Relaxed structures: Au2Pb with Zn on 3 of 16 Au sites and Bi on 2 of 8 Pb sites

The cell and atoms relaxed within their starting symmetry. The learned potential PET-MAD chose the sites of any additives.

The crystal (Au13Bi2Pb6Zn3), relaxed in r2SCAN:
24
Lattice="5.7414 0.0001 -0.0006 0 7.9537 0.0887 0.0005 0.126 11.095" pbc="T T T"
Zn 0.001 0.025 0.021
Au 1.44 5.979 1.242
Au 4.303 5.978 1.241
Bi 2.871 1.057 1.422
Pb 0 2.977 1.518
Au 2.87 3.918 2.704
Au 5.74 7.86 2.87
Pb 5.74 4.971 4.173
Pb 2.87 6.872 4.17
Au 1.434 1.894 4.276
Au 4.308 1.896 4.277
Au 2.869 4.021 5.578
Zn 0 8.003 5.643
Au 1.432 6.146 6.904
Au 4.31 6.145 6.903
Pb 2.871 1.166 6.965
Pb 0.001 3.083 7.072
Au 0.001 0.183 8.342
Au 2.872 4.133 8.453
Bi 0.001 5.16 9.718
Pb 2.872 7.1 9.697
Au 1.427 2.129 9.945
Au 4.316 2.128 9.946
Zn 2.871 4.133 11.122
